Relaxed structures from a DFT study of the reaction Mg* + SnCl4(g) → [1 Sn in Mg's place, with 2 Cl adsorbed]* + MgCl2(g) at a top Mg atom (originally bonded to 5 O) on bare MgO(100)

They can include metastable forms and reference structures, such as a clean host or a free molecule. Learned potentials proposed many of the starting structures, and made any amorphous part.

A slab (Cl2Mg47O48Sn), relaxed in r2SCAN+rVV10 with the first 32 atoms held:
98
Lattice="11.8655 0 0 0 11.8655 0 0 0 25" pbc="T T F"
O 1.464 1.476 6
O 4.431 1.476 6
O 7.397 1.476 6
O 10.364 1.476 6
Mg 2.948 2.96 6.04
Mg 5.915 2.96 6.04
Mg 8.881 2.96 6.04
Mg 11.847 2.96 6.04
O 1.464 4.442 6
O 4.431 4.442 6
O 7.397 4.442 6
O 10.364 4.442 6
Mg 2.948 5.926 6.04
Mg 5.915 5.926 6.04
Mg 8.881 5.926 6.04
Mg 11.847 5.926 6.04
O 1.464 7.408 6
O 4.431 7.408 6
O 7.397 7.408 6
O 10.364 7.408 6
Mg 2.948 8.892 6.04
Mg 5.915 8.892 6.04
Mg 8.881 8.892 6.04
Mg 11.847 8.892 6.04
O 1.464 10.375 6
O 4.431 10.375 6
O 7.397 10.375 6
O 10.364 10.375 6
Mg 2.948 11.859 6.04
Mg 5.915 11.859 6.04
Mg 8.881 11.859 6.04
Mg 11.847 11.859 6.04
O 5.915 0.001 8.13
Mg 1.459 1.498 8.122
Mg 4.39 1.478 8.123
Mg 7.414 1.462 8.107
Mg 10.395 1.486 8.134
O 2.964 2.959 8.113
O 8.87 2.959 8.131
O 11.837 2.96 8.113
Mg 1.459 4.42 8.122
Mg 4.39 4.44 8.123
Mg 10.395 4.432 8.134
Mg 7.414 4.456 8.108
O 2.966 5.937 8.114
O 5.915 5.918 8.13
O 8.874 5.922 8.13
O 11.836 5.939 8.107
Mg 1.459 7.407 8.115
Mg 4.424 7.412 8.111
Mg 7.404 7.412 8.117
Mg 10.373 7.409 8.116
O 2.952 8.892 8.115
O 5.917 8.892 8.124
O 8.877 8.892 8.12
O 11.845 8.892 8.113
Mg 1.459 10.377 8.114
Mg 4.424 10.372 8.112
Mg 7.404 10.372 8.116
Mg 10.372 10.375 8.115
O 2.966 11.847 8.114
O 11.836 11.846 8.106
O 8.873 11.862 8.131
O 5.914 2.959 8.217
O 1.473 1.405 10.123
O 1.474 4.514 10.124
O 7.377 1.494 10.22
O 10.35 1.462 10.249
Mg 8.975 2.959 10.207
O 7.377 4.424 10.22
O 10.35 4.456 10.25
Mg 11.859 5.923 10.203
Mg 2.902 5.955 10.199
Mg 5.909 6.002 10.201
Mg 8.923 5.955 10.212
O 1.462 7.426 10.225
O 4.428 7.407 10.234
O 7.402 7.404 10.24
O 10.366 7.416 10.231
Mg 2.935 8.892 10.201
Mg 5.911 8.892 10.204
Mg 8.894 8.892 10.204
Mg 11.851 8.892 10.202
O 1.463 10.358 10.225
O 4.428 10.377 10.234
O 7.402 10.38 10.24
O 10.366 10.368 10.231
Mg 2.902 11.829 10.199
Mg 5.909 11.782 10.201
Mg 8.922 11.829 10.212
Mg 11.858 11.861 10.202
O 4.459 1.486 10.251
O 4.459 4.433 10.251
Mg 0.029 2.96 10.448
Mg 2.764 2.959 10.473
Sn 5.904 2.959 10.463
Cl 1.345 2.961 12.65
Cl 5.994 2.957 12.837

A slab (Cl2Mg47O48Sn), relaxed in r2SCAN+rVV10 with the first 32 atoms held:
98
Lattice="11.8655 0 0 0 11.8655 0 0 0 25" pbc="T T F"
O 1.464 1.476 6
O 4.431 1.476 6
O 7.397 1.476 6
O 10.364 1.476 6
Mg 2.948 2.96 6.04
Mg 5.915 2.96 6.04
Mg 8.881 2.96 6.04
Mg 11.847 2.96 6.04
O 1.464 4.442 6
O 4.431 4.442 6
O 7.397 4.442 6
O 10.364 4.442 6
Mg 2.948 5.926 6.04
Mg 5.915 5.926 6.04
Mg 8.881 5.926 6.04
Mg 11.847 5.926 6.04
O 1.464 7.408 6
O 4.431 7.408 6
O 7.397 7.408 6
O 10.364 7.408 6
Mg 2.948 8.892 6.04
Mg 5.915 8.892 6.04
Mg 8.881 8.892 6.04
Mg 11.847 8.892 6.04
O 1.464 10.375 6
O 4.431 10.375 6
O 7.397 10.375 6
O 10.364 10.375 6
Mg 2.948 11.859 6.04
Mg 5.915 11.859 6.04
Mg 8.881 11.859 6.04
Mg 11.847 11.859 6.04
O 2.96 0.005 8.122
O 5.915 0.003 8.126
O 8.869 0.005 8.122
O 11.847 0.003 8.115
Mg 1.453 1.461 8.119
Mg 4.413 1.458 8.102
Mg 7.416 1.458 8.102
Mg 10.375 1.462 8.119
O 2.958 2.959 8.126
O 8.871 2.959 8.126
O 11.847 2.959 8.124
Mg 1.453 4.457 8.119
Mg 4.413 4.461 8.102
Mg 7.416 4.461 8.102
Mg 10.375 4.457 8.119
O 2.96 5.913 8.122
O 5.914 5.916 8.126
O 8.868 5.914 8.122
O 11.847 5.916 8.116
Mg 1.439 7.435 8.135
Mg 4.417 7.42 8.119
Mg 7.412 7.42 8.119
Mg 10.39 7.435 8.135
O 2.958 8.892 8.115
O 5.914 8.892 8.124
O 8.871 8.892 8.115
O 11.847 8.892 8.088
Mg 1.439 10.349 8.135
Mg 10.39 10.349 8.135
Mg 4.417 10.364 8.119
Mg 7.412 10.364 8.119
O 5.914 2.959 8.208
O 1.472 1.476 10.234
O 4.453 1.498 10.222
O 7.375 1.498 10.222
O 10.356 1.476 10.235
Mg 2.861 2.959 10.197
Mg 8.968 2.959 10.197
Mg 11.847 2.959 10.21
O 1.472 4.442 10.235
O 4.453 4.42 10.222
O 7.375 4.42 10.222
O 10.356 4.442 10.235
Mg 2.905 5.969 10.209
Mg 5.914 6.013 10.197
Mg 8.923 5.968 10.209
Mg 11.847 5.967 10.233
O 1.483 7.39 10.188
O 4.431 7.401 10.235
O 7.397 7.402 10.235
O 10.345 7.39 10.188
Mg 2.906 8.892 10.234
Mg 5.914 8.892 10.21
Mg 8.921 8.892 10.233
O 1.483 10.394 10.188
O 4.431 10.382 10.235
O 7.398 10.383 10.235
O 10.346 10.393 10.188
Mg 2.906 11.816 10.209
Mg 5.914 11.771 10.197
Mg 8.923 11.816 10.209
Mg 11.848 11.817 10.232
Sn 5.914 2.959 10.455
Mg 11.847 8.891 10.525
Cl 5.915 2.959 12.831
Cl 11.852 8.886 12.866

A slab (Cl2Mg47O48Sn), relaxed in r2SCAN+rVV10 with the first 32 atoms held:
98
Lattice="11.8655 0 0 0 11.8655 0 0 0 25" pbc="T T F"
O 1.464 1.476 6
O 4.431 1.476 6
O 7.397 1.476 6
O 10.364 1.476 6
Mg 2.948 2.96 6.04
Mg 5.915 2.96 6.04
Mg 8.881 2.96 6.04
Mg 11.847 2.96 6.04
O 1.464 4.442 6
O 4.431 4.442 6
O 7.397 4.442 6
O 10.364 4.442 6
Mg 2.948 5.926 6.04
Mg 5.915 5.926 6.04
Mg 8.881 5.926 6.04
Mg 11.847 5.926 6.04
O 1.464 7.408 6
O 4.431 7.408 6
O 7.397 7.408 6
O 10.364 7.408 6
Mg 2.948 8.892 6.04
Mg 5.915 8.892 6.04
Mg 8.881 8.892 6.04
Mg 11.847 8.892 6.04
O 1.464 10.375 6
O 4.431 10.375 6
O 7.397 10.375 6
O 10.364 10.375 6
Mg 2.948 11.859 6.04
Mg 5.915 11.859 6.04
Mg 8.881 11.859 6.04
Mg 11.847 11.859 6.04
Mg 1.472 1.492 8.128
Mg 4.397 1.481 8.125
Mg 7.409 1.464 8.104
Mg 10.382 1.476 8.12
O 2.962 2.959 8.113
O 8.875 2.959 8.122
O 11.836 2.959 8.117
Mg 1.472 4.427 8.127
Mg 4.397 4.437 8.125
Mg 10.382 4.442 8.12
Mg 7.409 4.455 8.104
O 2.96 5.929 8.126
O 5.916 5.923 8.123
O 8.876 5.924 8.125
O 11.838 5.935 8.108
Mg 1.461 7.406 8.12
Mg 4.422 7.409 8.117
Mg 7.401 7.413 8.115
Mg 10.371 7.411 8.116
O 2.949 8.892 8.118
O 5.915 8.892 8.124
O 8.878 8.892 8.119
O 11.846 8.892 8.116
Mg 1.461 10.378 8.12
Mg 4.422 10.375 8.117
Mg 7.401 10.371 8.115
Mg 10.371 10.373 8.116
O 11.838 11.849 8.108
O 2.96 11.855 8.126
O 5.916 11.861 8.123
O 8.876 11.859 8.125
O 5.919 2.959 8.206
O 1.443 1.433 10.158
O 4.483 1.479 10.233
O 7.387 1.49 10.2
O 10.353 1.469 10.237
Mg 8.963 2.959 10.203
O 4.484 4.44 10.232
O 7.387 4.428 10.2
O 10.353 4.45 10.237
O 1.442 4.485 10.156
Mg 2.902 5.938 10.23
Mg 11.852 5.926 10.202
Mg 5.911 6 10.198
Mg 8.915 5.952 10.207
O 1.461 7.42 10.231
O 4.426 7.406 10.236
O 7.402 7.405 10.236
O 10.364 7.414 10.231
Mg 2.937 8.892 10.206
Mg 5.909 8.892 10.206
Mg 8.89 8.892 10.204
Mg 11.85 8.892 10.206
O 1.461 10.364 10.23
O 4.426 10.378 10.236
O 7.402 10.379 10.236
O 10.364 10.37 10.231
Mg 2.903 11.846 10.23
Mg 5.911 11.784 10.198
Mg 8.915 11.832 10.207
Mg 11.852 11.858 10.203
Mg 0.013 2.96 10.264
Mg 2.808 2.96 10.511
Sn 5.913 2.959 10.477
Cl 2.369 2.971 12.808
Cl 6.196 2.958 12.825
